Relaxed structures: C2/c LiTa3O8(110) on I-42d CuGaS2(110)

2 cells of LiTa3O8(110) on 2 of CuGaS2(110), with [1-10] along [1-10]; the film is strained by +4.1% and +1.0% in the plane and −1.5% along its normal. The learned potential PET-MAD placed the film on the substrate, for up to three pairs of terminations. DFT then relaxed up to 6 Å on each side of the interface, with the rest of the substrate held and the rest of the film rigid, and the same atoms of each slab alone.

The interface (24 Cu, 24 Ga, 12 Li, 96 O, 48 S and 36 Ta atoms), relaxed in r2SCAN+rVV10:
240
Lattice="4.3727 6.0972 0 -8.5019 6.0972 0 0 0 60.48" pbc="T T F"
S -3.189 2.337 7.525
S -5.254 8.434 7.525
S -7.486 5.406 7.849
S -1.048 5.406 7.849
Cu -1.369 3.237 8.378
Ga -5.573 6.471 8.37
Ga 0.864 6.471 8.37
Cu -3.434 9.334 8.378
Cu -6.149 8.968 9.546
Cu 0.289 8.968 9.546
S -4.242 5.25 9.724
S 2.195 5.25 9.724
Ga -2.126 6.092 9.722
Ga 4.312 6.092 9.722
S 0.088 2.283 9.757
S -1.976 8.38 9.757
S -3.174 2.287 11.591
Ga -1.013 3.061 11.601
S -7.455 5.346 11.608
S -1.018 5.346 11.608
Cu -5.294 6.093 11.586
Cu 1.143 6.093 11.586
S -5.239 8.384 11.591
Ga -3.078 9.158 11.601
Cu 0 0 13.477
S 0.029 2.285 13.479
Ga -4.251 3.049 13.477
Ga 2.186 3.049 13.477
S -4.22 5.337 13.475
S 2.218 5.337 13.475
Cu -2.065 6.097 13.477
S -2.035 8.382 13.479
S -3.187 2.288 15.354
Cu -1.032 3.049 15.353
S -1.003 5.334 15.351
Ga -5.283 6.097 15.353
Ga 1.154 6.097 15.353
S -5.252 8.385 15.354
Cu -3.097 9.146 15.353
S -3.067 11.431 15.351
Ga 0 0 17.228
S 0.031 2.288 17.227
Cu -4.251 3.049 17.228
Cu 2.186 3.049 17.228
S -4.221 5.334 17.23
S 2.216 5.334 17.23
Ga -2.065 6.097 17.228
S -2.033 8.385 17.227
Ga -1.032 3.049 19.104
S -7.438 5.337 19.106
S -1.001 5.337 19.106
Cu -5.283 6.097 19.104
Cu 1.154 6.097 19.104
S -5.254 8.382 19.102
S 1.183 8.382 19.102
Ga -3.097 9.146 19.104
Cu 0 0 20.98
S 0.029 2.285 20.982
Ga -4.251 3.049 20.98
Ga 2.186 3.049 20.98
S -4.22 5.337 20.978
S 2.218 5.337 20.978
Cu -2.065 6.097 20.98
S -2.035 8.382 20.982
S -3.187 2.288 22.858
Cu -1.032 3.049 22.856
S -1.003 5.334 22.854
Ga -5.283 6.097 22.856
Ga 1.154 6.097 22.856
S -5.252 8.385 22.858
Cu -3.097 9.146 22.856
S -3.067 11.431 22.854
S 0.001 2.283 24.747
Cu -4.246 3.05 24.746
Cu 2.164 3.027 24.749
S -4.222 5.333 24.746
S 2.219 5.322 24.723
Ga -8.492 6.091 24.741
Ga -2.071 6.093 24.72
S -2.022 8.379 24.699
Ga -1.103 3.005 26.636
S -7.366 5.337 26.584
S -1.033 5.307 26.605
Cu 1.129 6.044 26.617
S -5.219 8.296 26.574
S 1.128 8.347 26.65
Ga -3.078 9.158 26.57
Cu -5.143 5.978 26.762
Ga 1.92 3.354 27.918
Cu -2.563 6.118 28.006
Cu -0.004 0.131 28.31
S -2.081 8.31 28.42
S 0.009 2.375 28.534
Ga -4.318 3.154 28.464
S 2.271 5.411 28.465
S -4.428 5.332 28.819
O 0.733 8.501 30.12
Li -2.676 9.893 30.101
O -7.767 5.571 30.181
Li 1.209 6.529 30.241
O 2.55 5.849 31.502
O -1.698 8.903 31.478
Ta -4.064 11.78 31.834
Ta 0.158 8.689 31.874
O 0.077 6.694 32.038
O -4.198 9.777 32.046
O 0.17 1.493 32.239
O -4.059 4.485 32.255
O -2.436 2.118 32.854
O 0.707 4.117 32.899
O -6.67 5.154 32.854
O -3.563 7.173 32.857
Ta 1.397 5.84 33.097
Ta -2.899 8.912 33.057
Ta -0.688 2.825 33.283
Ta -4.927 5.862 33.267
O 3.288 5.556 33.939
O -0.941 8.585 33.894
O -1.703 4.396 33.999
O -5.948 7.421 34.001
O 0.664 6.407 34.792
O -3.583 9.454 34.778
O -0.115 2.15 34.926
O -4.362 5.204 34.922
Ta -0.288 7.906 35.629
Ta -4.535 10.95 35.636
O 2.291 3.693 35.727
Ta -2.354 4.915 35.688
O -1.964 6.752 35.728
Ta -6.605 7.956 35.684
O -2.908 2.711 35.833
O -7.158 5.756 35.837
O 2.986 6.34 36.517
O -1.265 9.388 36.517
O -0.929 4.162 36.621
O -5.18 7.21 36.621
Ta -1.141 2.125 36.828
Ta -5.392 5.174 36.828
Li 0.944 5.109 36.872
Li -3.307 8.157 36.872
O 0.691 1.913 37.33
O -3.56 4.962 37.33
O 0.017 7.09 37.483
O -4.234 10.138 37.483
O -1.875 2.332 38.549
O -6.126 5.381 38.549
O 1.702 4.457 38.702
O -2.549 7.506 38.702
Li -2.807 4.318 39.168
Ta -0.718 7.296 39.205
Li -7.058 7.367 39.168
Ta -4.969 10.345 39.205
O -0.927 5.258 39.408
O -5.178 8.306 39.408
O 3.779 6.129 39.514
O -0.472 9.178 39.514
O 1.051 6.714 40.193
O -3.2 9.762 40.193
O 0.105 2.676 40.273
Ta 0.525 4.496 40.345
O -4.146 5.724 40.273
Ta -3.726 7.544 40.345
Ta -1.597 1.535 40.35
Ta -5.848 4.584 40.35
O -2.508 3.106 41.13
O 2.503 4.223 41.107
O -6.759 6.154 41.13
O -1.748 7.271 41.107
O -0.925 0.881 42.09
O -5.176 3.929 42.09
O -0.161 5.047 42.065
O -4.412 8.095 42.065
Ta -1.072 6.617 42.846
Ta -5.323 9.665 42.846
O 1.478 2.424 42.923
Ta -3.198 3.657 42.852
O -2.773 5.473 42.923
Ta -7.449 6.705 42.852
O 0.652 7.535 43.003
O -3.599 10.584 43.003
O 2.173 5.071 43.681
O -2.078 8.12 43.681
O -1.742 2.893 43.785
O -5.993 5.941 43.785
Li 0.131 3.84 44.036
Li -4.12 6.888 44.036
Ta 2.419 6.953 43.992
Ta -1.833 10.002 43.992
O -0.122 0.645 44.494
O -4.373 3.693 44.494
O -0.796 5.821 44.646
O -5.047 8.87 44.646
O 1.685 7.161 45.712
O -2.566 10.209 45.712
O 0.889 3.188 45.866
O -3.362 6.237 45.866
Li -3.62 3.049 46.332
Li -7.871 6.098 46.332
Ta -1.531 6.027 46.369
Ta -5.782 9.076 46.369
O -1.74 3.989 46.572
O -5.991 7.037 46.572
O 2.966 4.86 46.677
O -1.285 7.909 46.677
O 0.23 5.444 47.37
O -4.021 8.492 47.37
O -0.706 1.387 47.455
Ta -0.326 3.216 47.502
O -4.957 4.435 47.455
Ta -4.577 6.265 47.502
Ta 1.978 6.332 47.579
Ta -2.273 9.381 47.579
O 1.68 2.957 48.256
O -2.571 6.005 48.256
O 1.062 7.847 48.432
O -3.188 10.895 48.432
O -0.961 3.738 49.199
O -5.212 6.787 49.199
O 2.677 5.64 49.276
O -1.574 8.689 49.276
Ta -1.978 5.323 49.891
Ta -6.229 8.372 49.891
Ta 0.314 8.39 50.134
Ta -3.937 11.439 50.134
O -3.347 4.011 50.321
O -0.238 6.026 50.305
O -7.598 7.06 50.321
O -4.489 9.074 50.305
O 1.434 3.579 50.992
O -2.817 6.628 50.992
O 1.584 7.521 51.216
O -2.666 10.569 51.216
Ta 1.483 5.503 51.381
Ta -2.768 8.551 51.381
O 3.389 5.376 51.748
O -0.862 8.425 51.748
Li 0.28 7.467 52.886
Li -3.97 10.515 52.886
O 0.758 5.657 52.988
O -3.493 8.706 52.988

The strained slab of C2/c LiTa3O8(110) alone (12 Li, 96 O and 36 Ta atoms), relaxed in r2SCAN+rVV10:
144
Lattice="4.3727 6.0972 0 -8.5019 6.0972 0 0 0 35.84" pbc="T T F"
O -3.427 2.474 6.539
O -7.678 5.523 6.538
Li 1.412 6.746 6.612
Li -2.837 9.796 6.611
O 2.573 5.798 7.763
O -1.678 8.847 7.763
Ta 0.22 8.718 8.146
Ta -4.031 11.767 8.145
O 0.117 6.696 8.309
O -4.133 9.745 8.308
O 0.164 1.492 8.535
O -4.087 4.54 8.535
O -2.422 2.087 9.219
O 0.694 4.119 9.21
O -6.673 5.136 9.217
O -3.557 7.168 9.21
Ta 1.398 5.842 9.389
Ta -2.854 8.89 9.388
Ta -0.68 2.807 9.617
Ta -4.931 5.856 9.617
O 3.289 5.534 10.243
O -0.962 8.582 10.244
O -1.706 4.378 10.321
O -5.957 7.427 10.321
O 0.656 6.389 11.086
O -3.595 9.438 11.086
O -0.102 2.127 11.254
O -4.353 5.176 11.254
Ta -0.285 7.882 11.949
Ta -4.535 10.931 11.949
Ta -2.349 4.892 12.015
Ta -6.6 7.941 12.015
O 2.292 3.68 12.059
O -1.96 6.728 12.059
O -2.903 2.685 12.159
O -7.154 5.734 12.16
O 2.99 6.317 12.842
O -1.26 9.366 12.842
O -0.925 4.139 12.947
O -5.176 7.187 12.947
Ta -1.137 2.102 13.153
Li 0.949 5.086 13.197
Ta -5.388 5.151 13.153
Li -3.302 8.134 13.197
O 0.695 1.891 13.655
O -3.556 4.939 13.655
O 0.021 7.067 13.808
O -4.23 10.116 13.808
O -1.87 2.309 14.874
O -6.121 5.358 14.874
O 1.706 4.434 15.027
O -2.545 7.483 15.027
Li -2.803 4.295 15.493
Li -7.054 7.344 15.493
Ta -0.714 7.273 15.53
Ta -4.964 10.322 15.53
O -0.923 5.235 15.733
O -5.173 8.283 15.733
O 3.784 6.106 15.839
O -0.467 9.155 15.839
O 1.055 6.691 16.518
O -3.196 9.739 16.518
O 0.109 2.653 16.599
O -4.142 5.701 16.599
Ta -1.592 1.512 16.675
Ta 0.53 4.473 16.67
Ta -5.843 4.561 16.675
Ta -3.721 7.521 16.67
O 2.508 4.2 17.432
O -1.743 7.248 17.432
O -2.503 3.083 17.455
O -6.754 6.131 17.455
O -0.92 0.858 18.415
O -5.171 3.906 18.415
O -0.156 5.024 18.391
O -4.407 8.072 18.391
O 1.482 2.401 19.248
Ta -3.193 3.634 19.177
O -2.769 5.45 19.248
Ta -1.068 6.594 19.171
Ta -7.444 6.683 19.177
Ta -5.319 9.643 19.171
O 0.657 7.512 19.328
O -3.594 10.561 19.328
O 2.177 5.048 20.006
O -2.074 8.097 20.006
O -1.738 2.87 20.11
O -5.989 5.918 20.11
Ta 2.423 6.931 20.317
Ta -1.828 9.979 20.317
Li 0.136 3.817 20.361
Li -4.115 6.866 20.361
O -0.118 0.622 20.819
O -4.369 3.67 20.819
O -0.792 5.798 20.972
O -5.043 8.847 20.972
O 1.689 7.138 22.038
O -2.561 10.186 22.038
O 0.893 3.165 22.191
O -3.358 6.214 22.191
Li -3.616 3.026 22.657
Ta -1.527 6.005 22.694
Li -7.867 6.075 22.657
Ta -5.777 9.053 22.694
O -1.736 3.966 22.897
O -5.987 7.014 22.897
O 2.971 4.838 23.003
O -1.28 7.886 23.003
O 0.234 5.421 23.695
O -4.017 8.47 23.695
O -0.702 1.364 23.78
Ta -0.322 3.193 23.827
O -4.953 4.412 23.78
Ta -4.573 6.242 23.827
Ta 1.982 6.309 23.904
Ta -2.269 9.358 23.904
O 1.685 2.934 24.581
O -2.566 5.982 24.581
O 1.067 7.824 24.757
O -3.184 10.873 24.757
O -0.957 3.715 25.524
O -5.208 6.764 25.524
O 2.681 5.617 25.601
O -1.57 8.666 25.601
Ta -1.974 5.3 26.216
Ta -6.225 8.349 26.216
Ta 0.319 8.367 26.459
Ta -3.932 11.416 26.459
O -3.343 3.989 26.646
O -0.234 6.003 26.63
O -7.594 7.037 26.646
O -4.484 9.051 26.63
O 1.438 3.556 27.317
O -2.812 6.605 27.317
O 1.589 7.498 27.541
O -2.662 10.546 27.541
Ta 1.487 5.48 27.707
Ta -2.764 8.528 27.707
O 3.393 5.353 28.073
O -0.858 8.402 28.073
Li 0.285 7.444 29.211
Li -3.966 10.493 29.211
O 0.763 5.635 29.313
O -3.488 8.683 29.313

The interface (24 Cu, 24 Ga, 12 Li, 96 O, 48 S and 36 Ta atoms), relaxed in r2SCAN+rVV10:
240
Lattice="4.3727 6.0972 0 -8.5019 6.0972 0 0 0 60.48" pbc="T T F"
S -3.189 2.337 7.634
S -5.254 8.434 7.634
S -7.486 5.406 7.958
S -1.048 5.406 7.958
Cu -1.369 3.237 8.487
Ga -5.573 6.471 8.478
Ga 0.864 6.471 8.478
Cu -3.434 9.334 8.487
Cu -6.149 8.968 9.655
Cu 0.289 8.968 9.655
S -4.242 5.25 9.833
S 2.195 5.25 9.833
Ga -2.126 6.092 9.831
Ga 4.312 6.092 9.831
S 0.088 2.283 9.866
S -1.976 8.38 9.866
S -3.174 2.287 11.699
Ga -1.013 3.061 11.709
S -7.455 5.346 11.717
S -1.018 5.346 11.717
Cu -5.294 6.093 11.695
Cu 1.143 6.093 11.695
S -5.239 8.384 11.699
Ga -3.078 9.158 11.709
Cu 0 0 13.586
S 0.029 2.285 13.587
Ga -4.251 3.049 13.586
Ga 2.186 3.049 13.586
S -4.22 5.337 13.584
S 2.218 5.337 13.584
Cu -2.065 6.097 13.586
S -2.035 8.382 13.587
S -3.187 2.288 15.463
Cu -1.032 3.049 15.461
S -1.003 5.334 15.46
Ga -5.283 6.097 15.461
Ga 1.154 6.097 15.461
S -5.252 8.385 15.463
Cu -3.097 9.146 15.461
S -3.067 11.431 15.46
Ga 0 0 17.337
S 0.031 2.288 17.335
Cu -4.251 3.049 17.337
Cu 2.186 3.049 17.337
S -4.221 5.334 17.339
S 2.216 5.334 17.339
Ga -2.065 6.097 17.337
S -2.033 8.385 17.335
Ga -1.032 3.049 19.213
S -7.438 5.337 19.215
S -1.001 5.337 19.215
Cu -5.283 6.097 19.213
Cu 1.154 6.097 19.213
S -5.254 8.382 19.211
S 1.183 8.382 19.211
Ga -3.097 9.146 19.213
Cu 0 0 21.089
S 0.029 2.285 21.09
Ga -4.251 3.049 21.089
Ga 2.186 3.049 21.089
S -4.22 5.337 21.087
S 2.218 5.337 21.087
Cu -2.065 6.097 21.089
S -2.035 8.382 21.09
S -3.187 2.288 22.966
Cu -1.032 3.049 22.965
S -1.003 5.334 22.963
Ga -5.283 6.097 22.965
Ga 1.154 6.097 22.965
S -5.252 8.385 22.966
Cu -3.097 9.146 22.965
S -3.067 11.431 22.963
S 0.018 2.285 24.827
Cu 2.17 3.049 24.846
S -4.215 5.331 24.839
Ga -8.494 6.096 24.841
Ga -2.06 6.119 24.834
Cu 0.115 9.14 24.848
S 2.217 5.341 24.864
S -2.048 8.404 24.855
Ga -1.114 3.01 26.7
S -0.949 5.308 26.668
S -7.41 5.363 26.704
S 1.136 8.302 26.723
S -5.232 8.367 26.704
Cu -5.22 6.048 26.778
Ga -3.083 9.175 26.777
Cu 1.264 5.973 26.909
Ga 1.889 3.447 28.027
Cu -2.341 6.285 28.089
Cu 4.191 6.199 28.378
Ga -4.34 3.225 28.462
S 0.001 2.366 28.558
S -4.243 5.412 28.697
S -2.071 8.431 28.678
S 2.164 5.402 28.936
O 0.826 8.571 30.061
O -3.354 11.611 30.055
O -1.015 2.224 31.402
O -5.255 5.255 31.441
Ta -2.869 2.432 31.704
Ta -7.138 5.467 31.683
O -2.611 4.416 32.043
O -6.866 7.48 32.03
O 1.291 6.598 32.149
O -2.945 9.608 32.13
Li -0.793 5.224 32.266
Li -5.03 8.277 32.272
O 3.966 6.007 32.737
O 0.742 3.99 32.754
O -3.497 7.041 32.762
O -0.267 9.043 32.759
Ta 0.165 2.166 32.921
Ta -4.091 5.228 32.932
Ta 2.231 5.269 33.118
Ta -2.01 8.319 33.136
O -1.75 2.484 33.823
O -1.04 6.623 33.765
O -5.29 9.686 33.762
O -5.965 5.544 33.858
O 0.84 1.642 34.674
O -3.4 4.689 34.69
O 1.637 5.871 34.777
O -2.614 8.933 34.782
Ta -2.462 3.187 35.49
Ta -6.71 6.237 35.495
Ta -4.631 9.239 35.55
O -0.771 4.356 35.588
Ta -0.381 6.182 35.55
O -5.026 7.418 35.592
O 0.151 8.345 35.663
O -4.1 11.397 35.663
O -1.477 1.687 36.374
O -5.728 4.736 36.374
O 2.438 3.865 36.478
O -1.813 6.914 36.478
Li 0.564 2.918 36.729
Ta 2.65 5.902 36.685
Li -3.686 5.967 36.729
Ta -1.601 8.95 36.685
O 0.818 6.113 37.187
O -3.433 9.162 37.187
O -2.759 3.986 37.34
O -7.01 7.034 37.34
O 3.383 5.695 38.406
O -0.867 8.743 38.406
O -0.193 3.57 38.559
O -4.444 6.619 38.559
Li 0.065 6.757 39.025
Li -4.186 9.806 39.025
Ta -2.024 3.779 39.062
Ta -6.275 6.828 39.062
O -1.815 5.818 39.265
O -6.066 8.867 39.265
O -2.271 1.898 39.37
O -6.521 4.946 39.37
O 0.458 1.313 40.05
O -3.793 4.362 40.05
O 1.404 5.351 40.13
O -2.847 8.4 40.13
Ta 0.984 3.531 40.202
Ta 3.106 6.492 40.207
Ta -3.267 6.58 40.202
Ta -1.145 9.54 40.207
O -0.995 3.804 40.964
O -5.245 6.853 40.964
O -0.234 7.97 40.987
O -4.485 11.018 40.987
O 1.67 2.98 41.922
O -2.581 6.029 41.922
O 2.434 7.146 41.947
O -1.817 10.195 41.947
Ta -1.67 4.459 42.703
Ta 0.456 7.419 42.709
Ta -5.921 7.507 42.703
Ta -3.795 10.467 42.709
O 0.031 5.603 42.78
O -4.22 8.651 42.78
O -3.394 3.541 42.86
O -7.645 6.589 42.86
O -0.664 2.956 43.538
O -4.915 6.005 43.538
O 3.251 5.134 43.642
O -1 8.183 43.642
Ta -0.91 1.073 43.849
Ta -5.161 4.122 43.849
Li 1.377 4.187 43.893
Li -2.873 7.236 43.893
O 1.631 7.382 44.351
O -2.62 10.431 44.351
O -1.946 5.255 44.503
O -6.197 8.303 44.503
O -0.176 0.866 45.569
O -4.427 3.915 45.569
O 0.62 4.839 45.723
O -3.631 7.887 45.723
Ta -1.211 5.048 46.226
Li 0.878 8.026 46.189
Ta -5.462 8.097 46.226
Li -3.373 11.075 46.189
O -1.002 7.087 46.429
O -5.253 10.135 46.429
O -1.458 3.166 46.534
O -5.708 6.215 46.534
O 1.295 2.609 47.255
O -2.956 5.657 47.255
O 2.209 6.598 47.308
O -2.042 9.647 47.308
Ta -0.466 1.668 47.449
Ta -4.717 4.717 47.449
Ta 1.826 4.78 47.355
Ta -2.425 7.828 47.355
O -0.184 5.075 48.114
O -4.435 8.123 48.114
O -3.802 3.227 48.266
O -8.053 6.275 48.266
O -1.224 2.378 49.062
O 2.469 4.358 49.15
O -5.475 5.426 49.062
O -1.782 7.406 49.15
Ta -0.789 5.708 49.753
Ta -5.04 8.757 49.753
Ta -3.064 2.722 50.047
Ta -7.315 5.771 50.047
O -2.52 4.978 50.167
O 0.673 7.002 50.161
O -6.771 8.027 50.167
O -3.578 10.051 50.161
Li 2.309 5.839 50.523
Li -1.942 8.887 50.523
O 0.109 4.442 50.802
O -4.142 7.491 50.802
O -0.28 0.472 50.935
O -4.531 3.521 50.935
Ta 0.012 2.476 51.289
Ta -4.239 5.525 51.289
O -1.903 2.612 51.541
O -6.154 5.66 51.541
O 0.71 2.514 52.856
O -3.541 5.563 52.856

The strained slab of C2/c LiTa3O8(110) alone (12 Li, 96 O and 36 Ta atoms), relaxed in r2SCAN+rVV10:
144
Lattice="4.3727 6.0972 0 -8.5019 6.0972 0 0 0 35.84" pbc="T T F"
O 0.725 8.474 6.524
O -3.526 11.523 6.524
O -1.041 2.244 7.835
O -5.292 5.293 7.835
Ta -2.953 2.405 8.088
Ta -7.204 5.453 8.088
O -2.661 4.411 8.455
O -6.912 7.46 8.455
O 1.298 6.542 8.579
O -2.953 9.591 8.579
Li -0.866 5.162 8.818
Li -5.117 8.21 8.818
O 0.737 3.975 9.219
O 3.941 5.997 9.21
O -3.514 7.024 9.219
O -0.31 9.046 9.21
Ta 0.118 2.155 9.339
Ta -4.133 5.204 9.339
Ta 2.209 5.264 9.605
Ta -2.042 8.313 9.605
O -1.05 6.622 10.229
O -5.301 9.671 10.229
O -1.724 2.495 10.314
O -5.975 5.544 10.314
O 0.843 1.639 11.112
O -3.408 4.688 11.111
O 1.616 5.896 11.248
O -2.635 8.944 11.248
Ta -2.472 3.209 11.934
Ta -6.723 6.258 11.934
Ta -0.394 6.202 12.018
Ta -4.645 9.251 12.018
O -0.783 4.379 12.064
O -5.034 7.427 12.064
O 0.134 8.362 12.124
O -4.116 11.41 12.124
O -1.49 1.705 12.839
O -5.741 4.754 12.839
O 2.425 3.883 12.943
O -1.826 6.932 12.943
Ta 2.638 5.92 13.15
Ta -1.613 8.968 13.15
Li 0.552 2.936 13.194
Li -3.699 5.985 13.194
O 0.805 6.131 13.652
O -3.446 9.18 13.652
O -2.772 4.004 13.804
O -7.023 7.052 13.804
O 3.371 5.713 14.87
O -0.88 8.761 14.87
O -0.205 3.588 15.024
O -4.456 6.636 15.024
Ta -2.037 3.797 15.527
Ta -6.288 6.846 15.527
Li 0.053 6.775 15.49
Li -4.198 9.824 15.49
O -1.828 5.836 15.73
O -6.079 8.884 15.73
O -2.283 1.915 15.835
O -6.534 4.964 15.835
O 0.445 1.331 16.515
O -3.806 4.38 16.515
O 1.391 5.369 16.595
O -2.86 8.418 16.595
Ta 0.971 3.549 16.667
Ta 3.093 6.509 16.672
Ta -3.28 6.598 16.667
Ta -1.158 9.558 16.672
O -1.007 3.822 17.429
O -5.258 6.871 17.429
O -0.247 7.988 17.452
O -4.498 11.036 17.452
O 1.657 2.998 18.387
O -2.594 6.047 18.387
O 2.421 7.164 18.412
O -1.83 10.213 18.412
Ta -1.683 4.476 19.168
O 0.018 5.621 19.245
Ta 0.443 7.437 19.174
Ta -5.934 7.525 19.168
O -4.233 8.669 19.245
Ta -3.808 10.485 19.174
O -3.407 3.559 19.324
O -7.658 6.607 19.324
O -0.677 2.974 20.003
O -4.928 6.022 20.003
O 3.238 5.152 20.107
O -1.013 8.201 20.107
Ta -0.922 1.091 20.314
Ta -5.173 4.14 20.314
Li 1.365 4.205 20.358
Li -2.886 7.254 20.358
O 1.618 7.4 20.815
O -2.633 10.449 20.815
O -1.959 5.272 20.968
O -6.21 8.321 20.968
O -0.189 0.884 22.034
O -4.44 3.933 22.034
O 0.608 4.857 22.188
O -3.643 7.905 22.188
Ta -1.224 5.066 22.691
Li 0.865 8.044 22.654
Ta -5.475 8.115 22.691
Li -3.385 11.093 22.654
O -1.015 7.105 22.894
O -5.266 10.153 22.894
O -1.47 3.184 22.999
O -5.721 6.233 22.999
O 1.283 2.627 23.72
O -2.968 5.675 23.72
Ta 1.813 4.798 23.82
O 2.196 6.616 23.773
Ta -2.437 7.846 23.82
O -2.055 9.665 23.773
Ta -0.478 1.686 23.913
Ta -4.729 4.735 23.913
O -0.197 5.093 24.579
O -4.448 8.141 24.579
O -3.814 3.244 24.731
O -8.065 6.293 24.731
O -1.237 2.396 25.527
O -5.488 5.444 25.527
O 2.457 4.375 25.614
O -1.794 7.424 25.614
Ta -0.801 5.726 26.218
Ta -5.052 8.774 26.218
Ta -3.076 2.74 26.511
Ta -7.327 5.789 26.511
O -2.532 4.996 26.632
O 0.66 7.02 26.626
O -6.783 8.045 26.632
O -3.59 10.069 26.626
Li 2.296 5.856 26.988
Li -1.955 8.905 26.988
O 0.096 4.46 27.267
O -4.154 7.509 27.267
O -0.293 0.49 27.399
O -4.544 3.538 27.399
Ta 0 2.494 27.754
Ta -4.251 5.543 27.754
O -1.916 2.63 28.006
O -6.167 5.678 28.006
O 0.697 2.532 29.321
O -3.554 5.581 29.321
